Relaxed surfaces of Li6Te2O (Fm-3m)

Miller indices refer to the conventional cell with roughly a = 8.4 Å. A slab's termination, or an adsorbate's site, needn't be the most stable one. Unless it was free, the lattice is the bulk crystal's, which may come from another functional.

A (111) slab (18 Li, 3 O and 6 Te atoms), relaxed in r2SCAN:
27
Lattice="6.0724 0 0 -3.0362 5.2589 0 0 0 26.6553" pbc="T T F"
Te 3.036 1.753 7.11
Li 0 1.603 7.388
Li -1.648 4.457 7.388
Li 1.648 4.457 7.388
O 0 0 8.313
Li 1.329 0.768 9.404
Li 4.743 0.768 9.404
Li 3.036 3.724 9.404
Te 0 3.506 9.628
Te 0 0 12.069
Li -1.313 2.748 12.261
Li 1.313 2.748 12.261
Li 0 5.022 12.261
O 0 3.506 13.328
Li 0 1.99 14.394
Li -1.313 4.264 14.394
Li 1.313 4.264 14.394
Te 3.036 1.753 14.586
Te 0 3.506 17.027
Li 1.707 0.985 17.251
Li 4.366 0.985 17.251
Li 3.036 3.288 17.251
O 3.036 1.753 18.343
Li 3.036 0.15 19.267
Li 1.648 2.554 19.267
Li 4.425 2.554 19.267
Te 0 0 19.545

A (221) slab (48 Li, 8 O and 16 Te atoms), relaxed in r2SCAN:
72
Lattice="6.0724 0 0 0 18.2172 0 0 0 26.7495" pbc="T T F"
Li 1.564 1.986 7.446
Li 4.508 1.986 7.446
Te 3.036 4.347 7.622
Li 0 4.071 8.019
O 0 2.246 8.373
Li 1.645 6.709 8.738
Li 4.427 6.709 8.738
Te 3.036 0.222 8.981
Li 0 0.518 9.099
Te 0 9.14 9.082
Li 3.036 8.958 9.398
Li 1.294 2.633 9.771
Li 4.778 2.633 9.771
O 3.036 7.176 9.863
Li 1.385 11.622 10.059
Li 4.687 11.622 10.059
Te 3.036 14.049 10.424
Li 3.036 5.412 10.474
Te 0 5.141 10.66
Li 0 13.922 10.682
Li 1.715 7.603 11.124
Li 4.357 7.603 11.124
O 0 12.14 11.166
Li 1.771 16.7 11.184
Li 4.302 16.7 11.184
Li 3.036 0.706 11.839
Li 0 10.384 11.818
Te 0 1.086 11.921
Te 3.036 10.104 12.03
Li 1.332 12.603 12.405
Li 4.74 12.603 12.405
O 3.036 17.177 12.464
Li 3.036 15.403 13.046
Li 1.325 3.648 13.063
Li 4.747 3.648 13.063
Te 0 15.201 13.289
Te 3.036 6.053 13.46
Li 0 5.851 13.703
Li 1.711 17.605 13.687
Li 4.361 17.605 13.687
O 0 4.077 14.285
Li 1.704 8.651 14.345
Li 4.368 8.651 14.345
Te 0 11.149 14.72
Te 3.036 1.95 14.829
Li 0 2.33 14.911
Li 3.036 10.87 14.931
Li 1.265 4.553 15.566
Li 4.807 4.553 15.566
O 3.036 9.113 15.584
Li 1.321 13.651 15.625
Li 4.751 13.651 15.625
Li 3.036 7.331 16.068
Te 3.036 16.113 16.09
Te 0 7.205 16.325
Li 0 15.842 16.275
Li 1.651 9.632 16.69
Li 4.421 9.632 16.69
O 0 14.077 16.886
Li 1.742 0.403 16.978
Li 4.331 0.403 16.978
Li 0 12.296 17.351
Li 3.036 2.518 17.65
Te 3.036 12.113 17.667
Te 0 2.814 17.769
Li 1.391 14.544 18.012
Li 4.682 14.544 18.012
O 3.036 0.79 18.376
Li 3.036 17.183 18.73
Te 0 16.906 19.127
Li 1.472 1.05 19.304
Li 4.601 1.05 19.304

A (331) slab (36 Li, 6 O and 12 Te atoms), relaxed in r2SCAN:
54
Lattice="6.0724 0 0 3.0362 13.2345 0 0 0 26.6613" pbc="T T F"
Li 4.602 13.231 7.471
Li 7.542 13.231 7.471
Te 3.036 2.327 7.871
Li 6.072 2.006 8.248
O 6.072 0.154 8.415
Te 6.072 11.332 8.838
Li 3.036 11.599 8.968
Li 1.649 4.546 9.239
Li 4.424 4.546 9.239
Li 1.296 0.402 9.847
Li 4.777 0.402 9.847
Te 6.072 6.869 9.854
Li 3.036 6.727 10.129
O 3.036 4.903 10.407
Li 3.036 3.091 10.844
Li 4.808 9.419 10.865
Li 7.337 9.419 10.865
Te 6.072 2.769 10.988
Li 1.708 5.211 11.693
Li 4.364 5.211 11.693
Li 6.072 11.549 11.751
Te 3.036 11.87 11.841
O 6.072 9.748 12.189
Li 6.072 7.928 12.588
Te 3.036 7.681 12.827
Li 1.322 1.101 13.21
Li 4.75 1.101 13.21
Li 4.75 10.044 13.451
Li 7.395 10.044 13.451
Te 3.036 3.464 13.834
Li 6.072 3.217 14.073
O 6.072 1.397 14.472
Te 6.072 12.51 14.82
Li 3.036 12.83 14.911
Li 1.708 5.934 14.968
Li 4.364 5.934 14.968
Te 6.072 8.376 15.673
Li 1.265 1.726 15.796
Li 4.808 1.726 15.796
Li 3.036 8.054 15.817
O 3.036 6.241 16.255
Li 3.036 4.418 16.532
Te 6.072 4.276 16.807
Li 4.777 10.743 16.814
Li 7.368 10.743 16.814
Li 1.649 6.599 17.422
Li 4.424 6.599 17.422
Li 6.072 12.781 17.694
Te 3.036 13.048 17.824
O 6.072 10.991 18.247
Li 6.072 9.138 18.413
Te 3.036 8.817 18.79
Li 4.506 11.149 19.19
Li 7.639 11.149 19.19

A (110) slab (24 Li, 4 O and 8 Te atoms), relaxed in r2SCAN:
36
Lattice="6.0724 0 0 0 8.5877 0 0 0 25.989" pbc="T T F"
Li 1.562 0 7.503
Li 4.51 0 7.503
Te 3.036 2.126 8.431
Te 3.036 6.462 8.431
O 0 0 8.462
Li 0 1.852 8.66
Li 0 6.736 8.66
Li 1.315 0 9.902
Li 4.757 0 9.902
Li 1.771 4.294 10.033
Li 4.301 4.294 10.033
Li 3.036 2.439 11.37
O 3.036 4.294 11.399
Li 3.036 6.149 11.37
Te 0 2.139 11.501
Te 0 6.449 11.501
Li 1.72 4.294 12.695
Li 4.352 4.294 12.695
Li 1.316 0 13.294
Li 4.756 0 13.294
Te 3.036 2.155 14.488
Te 3.036 6.432 14.488
O 0 0 14.59
Li 0 1.855 14.62
Li 0 6.733 14.62
Li 1.265 0 15.956
Li 4.808 0 15.956
Li 1.721 4.294 16.087
Li 4.351 4.294 16.087
Li 3.036 2.442 17.329
Li 3.036 6.146 17.329
O 3.036 4.294 17.528
Te 0 2.168 17.558
Te 0 6.42 17.558
Li 1.474 4.294 18.486
Li 4.598 4.294 18.486

A (210) slab (36 Li, 6 O and 12 Te atoms), relaxed in r2SCAN with the first 22 atoms held:
54
Lattice="8.5877 0 0 -4.2938 9.6013 0 0 0 25.7816" pbc="T T F"
Li 4.294 5.498 10.839
Te 2.147 0.96 10.971
Te 6.441 0.96 10.971
Li 0 6.024 11.102
Li 4.294 3.012 11.668
Li -1.853 7.681 11.931
O 0 7.681 11.931
Li 1.853 7.681 11.931
Li 0 2.749 12.194
Li 0 9.338 12.759
Te -2.147 4.801 12.891
Te 2.147 4.801 12.891
Li 0 0.263 13.022
Li 0 6.852 13.588
O 0 1.92 13.851
Li 1.853 1.92 13.851
Li 6.735 1.92 13.851
Li 4.294 6.589 14.114
Li 0 3.578 14.68
Te -2.147 8.641 14.811
Te 2.147 8.641 14.811
Li 4.294 4.104 14.943
Li 7.671 0.744 6.576
Te 6.568 3.062 7.205
Li 4.195 7.608 7.631
Li -0.495 5.275 7.721
O 4.032 9.411 7.932
Li 4.469 4.692 8.371
Te 1.941 6.236 8.687
Li -2.977 9.247 8.8
Li -0.467 1.454 8.873
Li 2.644 8.849 8.965
Li 4.643 2.168 9.216
Te -2.26 6.74 9.19
O 4.324 3.81 10.005
Li 6.204 3.922 10.026
Li 2.484 3.823 10.106
Li -0.158 8.5 10.262
Li 0.158 1.102 15.519
Li -2.484 5.778 15.676
Li 2.383 5.679 15.755
O 4.264 5.791 15.777
Te 2.26 2.862 16.591
Li 3.945 7.433 16.566
Li 5.943 0.752 16.816
Li 0.467 8.147 16.908
Li 2.977 0.354 16.981
Te 6.647 3.366 17.094
Li 4.119 4.909 17.41
O 4.555 0.191 17.85
Li 0.495 4.327 18.061
Li 4.393 1.993 18.15
Te 2.02 6.539 18.577
Li 0.916 8.857 19.206
